Relaxed structures from a DFT study of MoO2I2 adsorbed on Mo(321) precovered with 5.4 Al per nm²

They can include metastable forms and reference structures, such as a clean host or a free molecule. Learned potentials proposed many of the starting structures, and made any amorphous part.

A slab (Al6I2Mo67O2), relaxed in rev-vdW-DF2 with the first 30 atoms held:
77
Lattice="9.9571 0 0 -1.9914 11.1768 0 0 0 25" pbc="T T F"
Mo 0 0 6
Mo 7.966 1.863 6
Mo 5.974 3.726 6
Mo 3.983 5.588 6
Mo 1.991 7.451 6
Mo 0 9.314 6
Mo 2.987 0.532 6.841
Mo 0.996 2.395 6.841
Mo 8.961 4.258 6.841
Mo 6.97 6.121 6.841
Mo 4.978 7.983 6.841
Mo 2.987 9.846 6.841
Mo 5.974 1.065 7.683
Mo 3.983 2.927 7.683
Mo 1.991 4.79 7.683
Mo 0 6.653 7.683
Mo 7.966 8.516 7.683
Mo 5.974 10.379 7.683
Mo 8.961 1.597 8.525
Mo 6.97 3.46 8.525
Mo 4.978 5.322 8.525
Mo 2.987 7.185 8.525
Mo 0.996 9.048 8.525
Mo -0.996 10.911 8.525
Mo 3.983 0.266 9.366
Mo 1.991 2.129 9.366
Mo 0 3.992 9.366
Mo 7.966 5.854 9.366
Mo 5.974 7.717 9.366
Mo 3.983 9.58 9.366
Mo 6.979 0.793 10.193
Mo 4.984 2.66 10.195
Mo 2.991 4.526 10.194
Mo 1.001 6.392 10.206
Mo -0.989 8.242 10.205
Mo 6.965 10.104 10.199
Mo 0.029 10.636 11.021
Mo 0.051 1.326 11.06
Mo 8.017 3.192 11.055
Mo 6.021 5.052 11.052
Mo 4.024 6.911 11.06
Mo 2.035 8.777 11.082
Mo 3.026 1.826 11.903
Mo 1.039 3.69 11.895
Mo -0.959 5.555 11.896
Mo 6.983 7.435 11.919
Mo 4.993 9.298 11.948
Mo 3.008 11.163 11.886
Mo 7.957 0.545 12.659
Mo 5.964 2.396 12.663
Mo 3.966 4.243 12.674
Mo 1.976 6.118 12.69
Mo -0.023 8.012 12.742
Mo 7.971 9.863 12.689
Mo 1.069 1.063 13.554
Mo 9.005 2.924 13.575
Mo 6.989 4.75 13.577
Mo 5.011 6.633 13.575
Mo 2.997 8.451 13.588
Mo 1.062 10.386 13.56
Mo 2.076 3.495 14.319
Mo 0.039 5.281 14.28
Mo 7.957 7.178 14.273
Mo 6.04 9.06 14.389
Mo 4.045 10.996 14.394
Mo 4.056 1.589 14.451
Al 8.889 0.541 15.127
Al 6.837 2.364 15.169
Al 4.821 4.218 15.173
Al 2.827 6.115 15.229
Al -1.181 9.824 15.244
Al 0.464 7.643 15.463
O 2.267 7.845 15.797
Mo 1.972 9.932 15.919
O 0.076 9.182 16.403
I 4.643 9.782 16.884
I 3.221 1.157 17.112

A slab (Al6I2Mo67O2), relaxed in rev-vdW-DF2 with the first 30 atoms held:
77
Lattice="9.9571 0 0 -1.9914 11.1768 0 0 0 25" pbc="T T F"
Mo 0 0 6
Mo 7.966 1.863 6
Mo 5.974 3.726 6
Mo 3.983 5.588 6
Mo 1.991 7.451 6
Mo 0 9.314 6
Mo 2.987 0.532 6.841
Mo 0.996 2.395 6.841
Mo 8.961 4.258 6.841
Mo 6.97 6.121 6.841
Mo 4.978 7.983 6.841
Mo 2.987 9.846 6.841
Mo 5.974 1.065 7.683
Mo 3.983 2.927 7.683
Mo 1.991 4.79 7.683
Mo 0 6.653 7.683
Mo 7.966 8.516 7.683
Mo 5.974 10.379 7.683
Mo 8.961 1.597 8.525
Mo 6.97 3.46 8.525
Mo 4.978 5.322 8.525
Mo 2.987 7.185 8.525
Mo 0.996 9.048 8.525
Mo -0.996 10.911 8.525
Mo 3.983 0.266 9.366
Mo 1.991 2.129 9.366
Mo 0 3.992 9.366
Mo 7.966 5.854 9.366
Mo 5.974 7.717 9.366
Mo 3.983 9.58 9.366
Mo 6.971 0.806 10.209
Mo 4.984 2.653 10.201
Mo 2.99 4.514 10.206
Mo 1.005 6.382 10.19
Mo -0.988 8.255 10.197
Mo 6.972 10.123 10.187
Mo 6.006 5.048 11.019
Mo 0.041 1.332 11.059
Mo 8.015 3.179 11.063
Mo 4.018 6.909 11.07
Mo 2.036 8.778 11.062
Mo 0.05 10.637 11.064
Mo 3.018 1.835 11.93
Mo 1.035 3.687 11.91
Mo -0.972 5.583 11.899
Mo 6.98 7.437 11.87
Mo 4.99 9.281 11.903
Mo 3.013 11.134 11.909
Mo 7.928 0.516 12.675
Mo 5.954 2.414 12.733
Mo 3.998 4.28 12.708
Mo 1.979 6.124 12.67
Mo -0.013 7.977 12.676
Mo 7.929 9.852 12.656
Mo 7.038 4.792 13.499
Mo 1.011 1.037 13.564
Mo 8.972 2.879 13.613
Mo 5.048 6.638 13.572
Mo 3.013 8.506 13.609
Mo 1.01 10.335 13.607
Mo 4.027 1.556 14.295
Mo 0.068 5.268 14.338
Mo 4.014 10.919 14.324
Mo 2.06 3.455 14.389
Mo 7.967 7.285 14.395
Mo 6.036 9.095 14.367
Al 2.892 6.021 15.133
Al 8.757 0.441 15.191
Al 0.804 7.857 15.235
Al -1.161 9.883 15.159
Al 6.79 2.281 15.299
Al 4.818 4.108 15.268
Mo 7.867 5.033 15.844
O -0.566 6.621 15.838
O 6.272 3.718 16.355
I 0.279 3.536 16.745
I 6.117 7.259 16.681

A slab (Al6I2Mo67O2), relaxed in rev-vdW-DF2 with the first 30 atoms held:
77
Lattice="9.9571 0 0 -1.9914 11.1768 0 0 0 25" pbc="T T F"
Mo 0 0 6
Mo 7.966 1.863 6
Mo 5.974 3.726 6
Mo 3.983 5.588 6
Mo 1.991 7.451 6
Mo 0 9.314 6
Mo 2.987 0.532 6.841
Mo 0.996 2.395 6.841
Mo 8.961 4.258 6.841
Mo 6.97 6.121 6.841
Mo 4.978 7.983 6.841
Mo 2.987 9.846 6.841
Mo 5.974 1.065 7.683
Mo 3.983 2.927 7.683
Mo 1.991 4.79 7.683
Mo 0 6.653 7.683
Mo 7.966 8.516 7.683
Mo 5.974 10.379 7.683
Mo 8.961 1.597 8.525
Mo 6.97 3.46 8.525
Mo 4.978 5.322 8.525
Mo 2.987 7.185 8.525
Mo 0.996 9.048 8.525
Mo -0.996 10.911 8.525
Mo 3.983 0.266 9.366
Mo 1.991 2.129 9.366
Mo 0 3.992 9.366
Mo 7.966 5.854 9.366
Mo 5.974 7.717 9.366
Mo 3.983 9.58 9.366
Mo 6.973 0.789 10.206
Mo 4.989 2.656 10.19
Mo 2.996 4.53 10.197
Mo 0.998 6.397 10.187
Mo -0.995 8.257 10.209
Mo 6.975 10.104 10.2
Mo 0.032 1.323 11.019
Mo 8.001 3.184 11.071
Mo 6.019 5.052 11.062
Mo 4.034 6.912 11.064
Mo 2.033 8.783 11.059
Mo 0.05 10.63 11.063
Mo 3.012 1.858 11.899
Mo 1.006 3.712 11.871
Mo -0.984 5.555 11.903
Mo 6.997 7.41 11.908
Mo 5.01 9.287 11.93
Mo 3.028 11.139 11.91
Mo 7.982 0.555 12.708
Mo 5.963 2.399 12.671
Mo 3.971 4.252 12.676
Mo 1.955 6.127 12.656
Mo -0.038 7.969 12.675
Mo 7.946 9.865 12.733
Mo 1.065 1.067 13.498
Mo 9.031 2.912 13.575
Mo 6.997 4.781 13.608
Mo 4.994 6.61 13.606
Mo 3.003 8.489 13.564
Mo 1.006 10.332 13.613
Mo 4.05 1.541 14.338
Mo 7.997 7.194 14.324
Mo 6.02 9.008 14.295
Mo 1.993 3.561 14.397
Mo 0.062 5.372 14.367
Mo 4.051 10.907 14.39
Al 6.875 2.296 15.134
Al 4.787 4.132 15.234
Al 2.823 6.158 15.159
Al 0.792 7.893 15.191
Al 8.801 0.382 15.269
Al -1.173 9.733 15.298
Mo 1.892 1.307 15.842
O 3.416 2.894 15.837
O -1.693 11.169 16.354
I 0.141 3.54 16.68
I 2.27 10.988 16.747

A slab (Al6I2Mo67O2), relaxed in rev-vdW-DF2 with the first 30 atoms held:
77
Lattice="9.9571 0 0 -1.9914 11.1768 0 0 0 25" pbc="T T F"
Mo 0 0 6
Mo 7.966 1.863 6
Mo 5.974 3.726 6
Mo 3.983 5.588 6
Mo 1.991 7.451 6
Mo 0 9.314 6
Mo 2.987 0.532 6.841
Mo 0.996 2.395 6.841
Mo 8.961 4.258 6.841
Mo 6.97 6.121 6.841
Mo 4.978 7.983 6.841
Mo 2.987 9.846 6.841
Mo 5.974 1.065 7.683
Mo 3.983 2.927 7.683
Mo 1.991 4.79 7.683
Mo 0 6.653 7.683
Mo 7.966 8.516 7.683
Mo 5.974 10.379 7.683
Mo 8.961 1.597 8.525
Mo 6.97 3.46 8.525
Mo 4.978 5.322 8.525
Mo 2.987 7.185 8.525
Mo 0.996 9.048 8.525
Mo -0.996 10.911 8.525
Mo 3.983 0.266 9.366
Mo 1.991 2.129 9.366
Mo 0 3.992 9.366
Mo 7.966 5.854 9.366
Mo 5.974 7.717 9.366
Mo 3.983 9.58 9.366
Mo 6.975 0.807 10.19
Mo 4.986 2.661 10.198
Mo 2.986 4.517 10.205
Mo 1.003 6.38 10.2
Mo -0.991 8.244 10.195
Mo 6.977 10.107 10.195
Mo 6.01 5.052 11.041
Mo 0.047 1.328 11.054
Mo 8.007 3.182 11.056
Mo 4.031 6.907 11.07
Mo 2.04 8.77 11.053
Mo 0.053 10.636 11.051
Mo 3.013 1.826 11.903
Mo 1.006 3.722 11.916
Mo -0.962 5.584 11.925
Mo 6.986 7.414 11.936
Mo 5.011 9.268 11.89
Mo 3.035 11.138 11.886
Mo 7.947 0.516 12.662
Mo 5.947 2.393 12.718
Mo 3.977 4.271 12.707
Mo 1.983 6.139 12.692
Mo -0.009 7.987 12.673
Mo 7.952 9.857 12.671
Mo 7.005 4.746 13.535
Mo 1.001 1.045 13.573
Mo 8.985 2.873 13.578
Mo 5.009 6.622 13.629
Mo 3.04 8.51 13.57
Mo 1.05 10.355 13.557
Mo 3.982 1.527 14.246
Mo 2.025 3.481 14.302
Mo 4.059 10.929 14.315
Mo 8.039 7.232 14.388
Mo 6.033 9.158 14.354
Mo 0.05 5.304 14.46
Al -1.061 9.871 15.13
Al 8.772 0.525 15.201
Al 2.781 6.046 15.223
Al 0.879 7.93 15.163
Al 6.781 2.353 15.28
Al 4.48 3.917 15.402
O 4.557 5.758 15.787
Mo 6.672 5.488 15.899
O 5.982 3.582 16.389
I 6.761 8.084 16.913
I 9.092 4.741 17.088
